Relaxed crystal structures

P4N3Cl11 (R3), relaxed in r2SCAN+rVV10:
{"group": "R3", "cell": {"a": 10.589, "c": 14.154}, "sites": [["P", "3a", 0, 0, 0], ["P", "9b", 0.0209, 0.5438, 0.6848], ["N", "9b", 0.0533, 0.1616, 0.0363], ["Cl", "3a", 0, 0, 0.625], ["Cl", "3a", 0, 0, 0.8569], ["Cl", "9b", 0.0167, 0.7286, 0.6714], ["Cl", "9b", 0.1749, 0.4105, 0.901], ["Cl", "9b", 0.2149, 0.4467, 0.1228]]}

Pr2NBrCl2 (Ibam), relaxed in r2SCAN+rVV10:
{"group": "Ibam", "cell": {"a": 7.107, "b": 13.465, "c": 6.312}, "sites": [["Pr", "8j", 0.1681, 0.0946, 0], ["N", "4a", 0, 0, 0.25], ["Br", "4b", 0.5, 0, 0.25], ["Cl", "8j", 0.1726, 0.7954, 0]]}

Pr2NCl3 (Ibam), relaxed in r2SCAN+rVV10:
{"group": "Ibam", "cell": {"a": 6.814, "b": 13.59, "c": 6.151}, "sites": [["Pr", "8j", 0.1779, 0.0939, 0], ["N", "4a", 0, 0, 0.25], ["Cl", "4b", 0.5, 0, 0.25], ["Cl", "8j", 0.187, 0.8008, 0]]}

La3N2Cl3 (Cmcm), relaxed in r2SCAN+rVV10:
{"group": "Cmcm", "cell": {"a": 3.948, "b": 13.316, "c": 13.569}, "sites": [["La", "4c", 0, 0.2004, 0.25], ["La", "8f", 0, 0.1457, 0.5394], ["N", "8f", 0, 0.2639, 0.0881], ["Cl", "4c", 0, 0.8605, 0.25], ["Cl", "8f", 0, 0.449, 0.6202]]}

Ca4NCl5 (C2/m), relaxed in r2SCAN+rVV10:
{"group": "C2/m", "cell": {"a": 16.714, "b": 3.829, "c": 7.539, "beta": 105.16}, "sites": [["Ca", "4i", 0.1513, 0, 0.0931], ["Ca", "4i", 0.5003, 0, 0.2222], ["N", "2a", 0, 0, 0], ["Cl", "2c", 0, 0, 0.5], ["Cl", "4i", 0.3302, 0, 0.1555], ["Cl", "4i", 0.3327, 0, 0.6539]]}

(NH4)2TiCl6 (Fm-3m), relaxed in r2SCAN+rVV10:
{"group": "Fm-3m", "cell": {"a": 9.746}, "sites": [["N", "8c", 0.25, 0.25, 0.25], ["H", "32f", 0.3108, 0.3108, 0.3108], ["Ti", "4a", 0, 0, 0], ["Cl", "24e", 0.2406, 0, 0]]}

Nd2NCl2 (P-3m1), relaxed in r2SCAN+rVV10:
{"group": "P-3m1", "cell": {"a": 3.751, "c": 9.355}, "sites": [["Nd", "2d", "1/3", "2/3", 0.1472], ["N", "1a", 0, 0, 0], ["Cl", "2d", "1/3", "2/3", 0.6576]]}

La3N2Cl3 (Cmcm), relaxed in r2SCAN+rVV10:
{"group": "Cmcm", "cell": {"a": 17.612, "b": 7.019, "c": 6.052}, "sites": [["La", "4c", 0, 0.1659, 0.25], ["La", "8g", 0.1469, 0.8131, 0.25], ["N", "8e", 0.088, 0, 0], ["Cl", "4c", 0, 0.6091, 0.25], ["Cl", "8g", 0.1863, 0.3703, 0.25]]}
